Relaxed structures: P-3m1 MgBr2(0001) on P4/nmm SnO(001)

6 cells of MgBr2(0001) on 5 of SnO(001), with [11-20] along [100]; the film is strained by −0.7% and −4.4% in the plane and +2.2% along its normal. The learned potential PET-MAD placed the film on the substrate, for up to three pairs of terminations. DFT then relaxed up to 6 Å on each side of the interface, with the rest of the substrate held and the rest of the film rigid, and the same atoms of each slab alone.

The interface (36 Br, 18 Mg, 50 O and 50 Sn atoms), relaxed in r2SCAN+rVV10:
154
Lattice="3.7972 0 0 0 18.9861 0 0 0 56" pbc="T T F"
Sn 3.792 1.901 7.426
Sn 3.792 5.698 7.426
Sn 3.792 9.496 7.426
Sn 3.792 13.293 7.426
Sn 3.792 17.09 7.426
O 3.792 0.004 8.588
O 1.893 1.902 8.589
O 3.792 3.801 8.588
O 1.893 5.699 8.589
O 3.792 7.598 8.588
O 1.893 9.496 8.589
O 3.792 11.395 8.588
O 1.893 13.294 8.589
O 3.792 15.192 8.588
O 1.893 17.091 8.589
Sn 1.894 0.003 9.741
Sn 1.894 3.8 9.741
Sn 1.894 7.598 9.741
Sn 1.894 11.395 9.741
Sn 1.894 15.192 9.741
Sn 0 1.899 12.332
Sn 0 5.696 12.332
Sn 0 9.493 12.332
Sn 0 13.29 12.332
Sn 0 17.087 12.332
O 0 0 13.484
O 1.899 1.899 13.484
O 0 3.797 13.484
O 1.899 5.696 13.484
O 0 7.594 13.484
O 1.899 9.493 13.484
O 0 11.392 13.484
O 1.899 13.29 13.484
O 0 15.189 13.484
O 1.899 17.087 13.484
Sn 1.899 0 14.636
Sn 1.899 3.797 14.636
Sn 1.899 7.594 14.636
Sn 1.899 11.392 14.636
Sn 1.899 15.189 14.636
Sn 0 1.899 17.103
Sn 0 5.696 17.103
Sn 0 9.493 17.103
Sn 0 13.29 17.103
Sn 0 17.087 17.103
O 0 0 18.255
O 1.899 1.899 18.255
O 0 3.797 18.255
O 1.899 5.696 18.255
O 0 7.594 18.255
O 1.899 9.493 18.255
O 0 11.392 18.255
O 1.899 13.29 18.255
O 0 15.189 18.255
O 1.899 17.087 18.255
Sn 1.899 0 19.406
Sn 1.899 3.797 19.406
Sn 1.899 7.594 19.406
Sn 1.899 11.392 19.406
Sn 1.899 15.189 19.406
Sn 0 1.899 21.874
Sn 0 5.696 21.874
Sn 0 9.493 21.874
Sn 0 13.29 21.874
Sn 0 17.087 21.874
O 0 0 23.025
O 1.899 1.899 23.025
O 0 3.797 23.025
O 1.899 5.696 23.025
O 0 7.594 23.025
O 1.899 9.493 23.025
O 0 11.392 23.025
O 1.899 13.29 23.025
O 0 15.189 23.025
O 1.899 17.087 23.025
Sn 1.899 0 24.177
Sn 1.899 3.797 24.177
Sn 1.899 7.594 24.177
Sn 1.899 11.392 24.177
Sn 1.899 15.189 24.177
Sn 0.001 1.902 26.689
Sn 0 5.693 26.69
Sn 0.001 9.504 26.675
Sn 0.002 13.291 26.694
Sn 0.002 17.08 26.67
O 1.9 1.899 27.843
O 0 3.797 27.847
O 1.899 5.697 27.843
O 0 7.602 27.822
O 1.9 9.502 27.821
O 0.001 11.393 27.841
O 1.901 13.292 27.848
O 0.002 15.191 27.838
O 1.901 17.082 27.816
O 0.001 18.98 27.821
Sn 1.899 3.797 29.004
Sn 1.899 7.61 28.979
Sn 1.9 11.389 28.997
Sn 1.901 15.198 28.994
Sn 1.9 18.971 28.978
Br 1.886 13.352 32.717
Br 3.785 16.563 32.732
Br 3.785 10.151 32.753
Br 1.886 0.741 32.859
Br 3.785 3.863 32.899
Br 1.886 6.98 32.883
Mg 1.887 15.483 34.249
Mg 1.887 9.143 34.33
Mg 3.785 12.306 34.254
Mg 1.887 2.825 34.434
Mg 3.785 5.978 34.439
Mg 3.785 18.647 34.354
Br 1.887 11.293 35.813
Br 3.785 14.434 35.783
Br 3.785 1.754 35.945
Br 3.785 8.141 35.903
Br 1.887 17.566 35.851
Br 1.887 4.942 35.975
Br 1.886 0.782 39.175
Br 3.785 3.946 39.175
Br 1.886 7.111 39.175
Br 3.785 10.275 39.175
Br 1.886 13.439 39.175
Br 3.785 16.604 39.175
Mg 1.887 2.904 40.707
Mg 3.786 6.068 40.707
Mg 1.887 9.232 40.707
Mg 3.786 12.397 40.707
Mg 1.887 15.561 40.707
Mg 3.786 18.726 40.707
Br 3.786 1.858 42.238
Br 1.888 5.023 42.238
Br 3.786 8.187 42.238
Br 1.888 11.351 42.238
Br 3.786 14.516 42.238
Br 1.888 17.68 42.238
Br 1.884 0.813 45.547
Br 3.783 3.977 45.547
Br 1.884 7.141 45.547
Br 3.783 10.306 45.547
Br 1.884 13.47 45.547
Br 3.783 16.634 45.547
Mg 1.882 2.937 47.08
Mg 3.781 6.101 47.08
Mg 1.882 9.265 47.08
Mg 3.781 12.43 47.08
Mg 1.882 15.594 47.08
Mg 3.781 18.758 47.08
Br 3.783 1.894 48.621
Br 1.885 5.059 48.621
Br 3.783 8.223 48.621
Br 1.885 11.387 48.621
Br 3.783 14.552 48.621
Br 1.885 17.716 48.621

The strained slab of P-3m1 MgBr2(0001) alone (36 Br and 18 Mg atoms), relaxed in r2SCAN+rVV10:
54
Lattice="3.7972 0 0 0 18.9861 0 0 0 30.24" pbc="T T F"
Br 1.886 0.725 7.217
Br 3.783 3.888 7.217
Br 1.885 7.048 7.216
Br 3.783 10.212 7.215
Br 1.884 13.379 7.214
Br 3.783 16.545 7.217
Mg 1.882 2.85 8.758
Mg 3.781 6.012 8.757
Mg 1.883 9.173 8.754
Mg 3.781 12.339 8.753
Mg 1.881 15.502 8.754
Mg 3.782 18.672 8.756
Br 3.783 1.807 10.289
Br 1.885 4.97 10.288
Br 3.783 8.136 10.291
Br 1.884 11.295 10.283
Br 3.783 14.46 10.284
Br 1.886 17.624 10.283
Br 1.887 0.799 13.581
Br 3.786 3.963 13.581
Br 1.887 7.127 13.581
Br 3.786 10.292 13.581
Br 1.887 13.456 13.581
Br 3.786 16.62 13.581
Mg 1.888 2.92 15.113
Mg 3.787 6.085 15.113
Mg 1.888 9.249 15.113
Mg 3.787 12.413 15.113
Mg 1.888 15.578 15.113
Mg 3.787 18.742 15.113
Br 3.787 1.875 16.644
Br 1.889 5.039 16.644
Br 3.787 8.204 16.644
Br 1.889 11.368 16.644
Br 3.787 14.532 16.644
Br 1.889 17.697 16.644
Br 1.885 0.829 19.953
Br 3.783 3.994 19.953
Br 1.885 7.158 19.953
Br 3.783 10.322 19.953
Br 1.885 13.487 19.953
Br 3.783 16.651 19.953
Mg 1.883 2.953 21.486
Mg 3.781 6.117 21.486
Mg 1.883 9.282 21.486
Mg 3.781 12.446 21.486
Mg 1.883 15.61 21.486
Mg 3.781 18.775 21.486
Br 3.784 1.911 23.026
Br 1.885 5.075 23.026
Br 3.784 8.24 23.026
Br 1.885 11.404 23.026
Br 3.784 14.568 23.026
Br 1.885 17.733 23.026
